Relaxed point defects in Ge2SSe (R3m)

Each is one defect in a periodic cell, named by the atoms that it adds and removes. Nearby atoms may have rearranged, and its site needn't be the most stable one. Unless it was free, the lattice is the bulk crystal's, which may come from another functional.

Se in place of one Ge atom (Ge23S12Se13, charge +1, atomic moments summing to 0.7 μB), relaxed in r2SCAN+rVV10:
48
Lattice="-7.663 2.2121 -6.8327 -1.9158 -7.7424 -6.8327 -9.5788 1.1061 6.8327" pbc="T T T"
Ge -9.599 -3.341 -10.4
Se -5.704 -5.516 -9.054
Se -7.63 -2.188 -9.052
Se -9.537 -5.501 -9.002
Se -11.432 -2.185 -8.996
Ge -11.542 -4.467 -6.975
Ge -7.722 -4.466 -6.919
Ge -15.374 -4.435 -6.895
Ge -9.595 -1.166 -6.86
S -5.619 -3.245 -5.792
S -7.649 -6.599 -5.673
S -3.798 -6.549 -5.67
S -17.223 -3.302 -5.659
S -13.403 -3.306 -5.731
S -9.54 -3.326 -5.683
S -7.555 0.008 -5.686
S -11.373 0.061 -5.552
Ge -11.499 -2.185 -3.7
Ge -13.404 1.082 -3.692
Ge -13.481 -5.581 -3.637
Ge -15.354 -2.24 -3.639
Ge -3.86 -2.234 -3.577
Ge -9.601 1.096 -3.633
Ge -5.778 1.098 -3.572
Ge -5.772 -5.494 -3.527
Ge -7.642 -2.256 -3.534
Se -9.877 -5.697 -3.319
Se -13.358 -1.079 -2.358
Se -9.553 -1.086 -2.259
Se -5.706 -1.06 -2.177
Se -1.907 -1.098 -2.23
Se -11.468 2.234 -2.249
Se -11.528 -4.391 -2.134
Se -15.335 2.141 -2.127
Se -7.444 -4.296 -1.959
Ge -9.608 -3.37 -0.054
Ge -5.824 -3.369 -0.122
Ge -13.401 -3.345 -0.078
Ge -15.327 0.024 -0.085
Ge -11.543 -0.037 -0.108
Ge -7.696 -0.034 -0.132
Ge -3.872 0 -0.017
Ge -0.032 -0.023 -0.033
S -9.647 1.065 0.983
S -7.643 -2.199 1.125
S -11.442 -2.186 1.188
S -13.36 1.15 1.184
Ge -9.651 -1.155 3.196

Ge in place of one S atom (Ge25S11Se12, charge -2), relaxed in r2SCAN+rVV10:
48
Lattice="-7.663 2.2121 -6.8327 -1.9158 -7.7424 -6.8327 -9.5788 1.1061 6.8327" pbc="T T T"
Ge -9.467 -3.437 -10.52
Se -9.542 -5.499 -9.058
Se -5.728 -5.501 -9.081
Se -7.626 -2.206 -9.105
Se -11.5 -2.194 -9.001
Ge -7.694 -4.459 -6.93
Ge -15.408 -4.444 -6.859
Ge -11.54 -4.421 -6.918
Ge -9.578 -1.123 -6.917
Ge -7.673 2.199 -6.82
S -7.616 -6.614 -5.709
S -3.847 -6.58 -5.662
S -13.332 -3.311 -5.697
S -9.533 -3.275 -5.701
S -5.711 -3.304 -5.699
S -11.41 0.048 -5.688
S -7.607 -0.03 -5.677
Ge -17.238 -3.315 -5.509
Ge -13.433 -5.572 -3.654
Ge -15.463 -2.301 -3.725
Ge -9.604 1.085 -3.678
Ge -5.787 1.249 -3.666
Ge -9.607 -5.553 -3.561
Ge -5.752 -5.531 -3.565
Ge -3.899 -2.256 -3.559
Ge -11.541 -2.231 -3.58
Ge -7.656 -2.223 -3.567
Ge -13.452 1.075 -3.562
Se -9.549 -1.059 -2.266
Se -1.911 -1.1 -2.262
Se -11.435 2.214 -2.256
Se -11.475 -4.42 -2.195
Se -13.364 -1.072 -2.174
Se -5.732 -1.108 -2.161
Se -15.306 2.24 -2.171
Se -7.658 -4.414 -2.146
Ge -13.434 -3.32 -0.067
Ge -5.757 -3.335 -0.118
Ge -7.687 -0.054 -0.079
Ge -15.328 -0.049 -0.08
Ge -11.55 -0.041 -0.113
Ge -3.842 -0.013 -0.088
Ge -9.616 -3.378 -0.019
S -13.377 1.075 1.145
S -11.498 -2.156 1.179
S -7.638 -2.146 1.156
S -9.531 1.144 1.176
Ge -9.629 -1.113 3.175

Ge in place of one Se atom (Ge25S12Se11, charge -2), loosely relaxed in r2SCAN+rVV10:
48
Lattice="-7.663 2.2121 -6.8327 -1.9158 -7.7424 -6.8327 -9.5788 1.1061 6.8327" pbc="T T T"
Ge -9.617 -3.426 -10.307
Se -5.705 -5.52 -9.048
Se -11.503 -2.174 -9.009
Se -7.641 -2.171 -9.032
Ge -9.582 -5.529 -8.896
Ge -7.845 -4.535 -7.06
Ge -11.342 -4.561 -7.022
Ge -9.632 -1.111 -6.953
Ge -15.327 -4.426 -6.857
Ge -3.878 -4.438 -6.891
Ge -5.771 -1.139 -6.872
S -9.543 -3.317 -5.752
S -7.649 -6.595 -5.728
S -3.78 -6.62 -5.671
S -5.64 -3.247 -5.651
S -11.48 0.012 -5.741
S -17.21 -3.285 -5.611
S -13.456 -3.287 -5.621
S -7.609 0.054 -5.644
Ge -15.359 -2.24 -3.656
Ge -9.611 -5.553 -3.62
Ge -13.454 -5.523 -3.613
Ge -5.768 -5.532 -3.579
Ge -11.503 -2.224 -3.603
Ge -7.671 -2.241 -3.588
Ge -3.863 -2.23 -3.633
Ge -13.425 1.095 -3.61
Ge -9.534 1.13 -3.466
Ge -5.875 1.124 -3.492
Se -11.472 -4.398 -2.231
Se -7.641 -4.413 -2.203
Se -13.365 -1.081 -2.215
Se -9.543 -1.127 -2.195
Se -5.735 -1.127 -2.204
Se -1.884 -1.077 -2.19
Se -15.303 2.225 -2.246
Se -11.508 2.257 -2.188
Ge -7.693 0.173 -0.154
Ge -3.841 -0.056 -0.118
Ge -11.529 -0.028 -0.134
Ge -5.836 -3.376 -0.036
Ge -9.581 -3.318 -0.03
Ge -0.015 -0.018 -0.027
S -11.457 -2.137 1.11
S -13.321 1.111 1.125
S -7.658 -2.232 1.208
S -9.511 1.158 1.152
Ge -9.603 -1.159 3.224
